Relaxed surfaces of Sn2Se3 (P-3m1)

Miller indices refer to the conventional cell with roughly a = 4.0 Å, c = 9.8 Å. A slab's termination, or an adsorbate's site, needn't be the most stable one. Unless it was free, the lattice is the bulk crystal's, which may come from another functional.

A (0001) slab with N added as an adsorbate (1 N, 9 Se and 6 Sn atoms), relaxed in RPBE with the first 9 atoms held:
16
Lattice="0 6.9722 0 -6.0381 3.4861 0 0 0 20.9157" pbc="T T F"
Se -4.025 2.324 5.81
Se 0 2.324 5.81
Se -2.013 5.81 5.81
Sn -2.013 1.162 7.337
Sn -4.025 4.648 7.337
Sn 0 4.648 7.337
Se 0 0 9.208
Se -2.013 3.486 9.208
Se -4.025 6.972 9.208
Sn -1.925 5.841 10.987
Sn -4.009 9.205 10.987
Sn -0.119 2.393 11.212
Se -2.131 8.064 12.572
Se -6.036 8.272 12.572
Se -3.555 4.376 12.794
N -5.054 5.242 12.915

A (0001) slab with N added as an adsorbate (1 N, 9 Se and 6 Sn atoms), relaxed in RPBE with the first 9 atoms held:
16
Lattice="0 6.9722 0 -6.0381 3.4861 0 0 0 20.9157" pbc="T T F"
Se -4.025 2.324 5.81
Se 0 2.324 5.81
Se -2.013 5.81 5.81
Sn -2.013 1.162 7.337
Sn -4.025 4.648 7.337
Sn 0 4.648 7.337
Se 0 0 9.208
Se -2.013 3.486 9.208
Se -4.025 6.972 9.208
Sn 0 2.418 10.97
Sn -1.928 5.858 11.138
Sn -4.11 9.344 11.138
Se 0 4.592 12.645
Se -1.587 1.064 13.065
Se -4.451 4.55 13.065
N 0 1.109 13.975

A (0001) slab (9 Se and 6 Sn atoms), relaxed in RPBE with the first 9 atoms held:
15
Lattice="0 6.9722 0 -6.0381 3.4861 0 0 0 20.9157" pbc="T T F"
Se -4.025 2.324 5.81
Se 0 2.324 5.81
Se -2.013 5.81 5.81
Sn -2.013 1.162 7.337
Sn -4.025 4.648 7.337
Sn 0 4.648 7.337
Se 0 0 9.208
Se -2.013 3.486 9.208
Se -4.025 6.972 9.208
Sn -6.034 5.808 11.102
Sn -2.007 5.808 11.095
Sn -4.02 9.293 11.095
Se -2.008 1.161 12.629
Se -4.023 4.647 12.627
Se -6.035 8.131 12.629

A (0001) slab with H added as an adsorbate (1 H, 9 Se and 6 Sn atoms), relaxed in RPBE with the first 9 atoms held:
16
Lattice="0 6.9722 0 -6.0381 3.4861 0 0 0 20.9157" pbc="T T F"
Se -4.025 2.324 5.81
Se 0 2.324 5.81
Se -2.013 5.81 5.81
Sn -2.013 1.162 7.337
Sn -4.025 4.648 7.337
Sn 0 4.648 7.337
Se 0 0 9.208
Se -2.013 3.486 9.208
Se -4.025 6.972 9.208
Sn -4.025 9.101 11.04
Sn -0.032 2.27 11.166
Sn -1.98 5.756 11.166
Se -0.029 4.567 12.692
Se -1.984 8.053 12.692
Se -4.025 4.784 12.985
H -4.025 6.113 13.661

A (0001) slab with H added as an adsorbate (1 H, 9 Se and 6 Sn atoms), relaxed in RPBE with the first 9 atoms held:
16
Lattice="0 6.9722 0 -6.0381 3.4861 0 0 0 20.9157" pbc="T T F"
Se -4.025 2.324 5.81
Se 0 2.324 5.81
Se -2.013 5.81 5.81
Sn -2.013 1.162 7.337
Sn -4.025 4.648 7.337
Sn 0 4.648 7.337
Se 0 0 9.208
Se -2.013 3.486 9.208
Se -4.025 6.972 9.208
Sn -0.146 2.408 11.14
Sn -1.866 5.895 11.14
Sn -4.025 9.127 11.14
Se -4.025 4.648 12.691
Se -2.013 1.162 12.769
Se 0 4.648 12.769
H -4.025 4.648 14.185

A (0001) slab with OH added as an adsorbate (1 H, 1 O, 9 Se and 6 Sn atoms), relaxed in RPBE with the first 9 atoms held:
17
Lattice="0 6.9722 0 -6.0381 3.4861 0 0 0 20.9157" pbc="T T F"
Se -4.025 2.324 5.81
Se 0 2.324 5.81
Se -2.013 5.81 5.81
Sn -2.013 1.162 7.337
Sn -4.025 4.648 7.337
Sn 0 4.648 7.337
Se 0 0 9.208
Se -2.013 3.486 9.208
Se -4.025 6.972 9.208
Sn -4.025 2.324 10.938
Sn -2.013 5.81 10.938
Se -3.81 4.524 12.787
Se 0 4.896 12.787
Se -2.228 8.01 12.787
Sn 0 2.324 13.212
O 0 2.324 15.154
H 0 2.324 16.113

A (0001) slab with OH added as an adsorbate (1 H, 1 O, 9 Se and 6 Sn atoms), relaxed in RPBE with the first 9 atoms held:
17
Lattice="0 6.9722 0 -6.0381 3.4861 0 0 0 20.9157" pbc="T T F"
Se -4.025 2.324 5.81
Se 0 2.324 5.81
Se -2.013 5.81 5.81
Sn -2.013 1.162 7.337
Sn -4.025 4.648 7.337
Sn 0 4.648 7.337
Se 0 0 9.208
Se -2.013 3.486 9.208
Se -4.025 6.972 9.208
H -3.676 2.522 10.696
O -4.315 9.129 11.346
Sn -1.65 5.928 11.934
Sn -5.766 6.085 11.934
Sn -3.837 2.443 13.26
Se -1.598 1.228 13.738
Se -3.771 4.99 13.736
Se -5.986 8.177 13.986

A (0001) slab with OH added as an adsorbate (1 H, 1 O, 9 Se and 6 Sn atoms), relaxed in RPBE with the first 9 atoms held:
17
Lattice="0 6.9722 0 -6.0381 3.4861 0 0 0 20.9157" pbc="T T F"
Se -4.025 2.324 5.81
Se 0 2.324 5.81
Se -2.013 5.81 5.81
Sn -2.013 1.162 7.337
Sn -4.025 4.648 7.337
Sn 0 4.648 7.337
Se 0 0 9.208
Se -2.013 3.486 9.208
Se -4.025 6.972 9.208
Sn -3.937 2.368 11.114
Sn -5.966 5.905 11.097
Sn -1.875 5.888 11.176
Se -1.872 1.3 12.651
Se -5.849 8.163 12.66
Se -4.032 4.633 12.851
H -5.911 4.289 14.231
O -4.962 4.116 14.411

A (0001) slab with OH added as an adsorbate (1 H, 1 O, 9 Se and 6 Sn atoms), relaxed in RPBE with the first 9 atoms held:
17
Lattice="0 6.9722 0 -6.0381 3.4861 0 0 0 20.9157" pbc="T T F"
Se -4.025 2.324 5.81
Se 0 2.324 5.81
Se -2.013 5.81 5.81
Sn -2.013 1.162 7.337
Sn -4.025 4.648 7.337
Sn 0 4.648 7.337
Se 0 0 9.208
Se -2.013 3.486 9.208
Se -4.025 6.972 9.208
Sn -2.015 5.808 10.935
Sn -4.028 9.296 10.935
Se -3.822 4.535 12.775
Se -2.236 8.005 12.794
Se -6.034 8.367 12.775
Sn -0.023 2.311 13.23
O -0.119 2.255 15.234
H -5.395 6.181 15.65
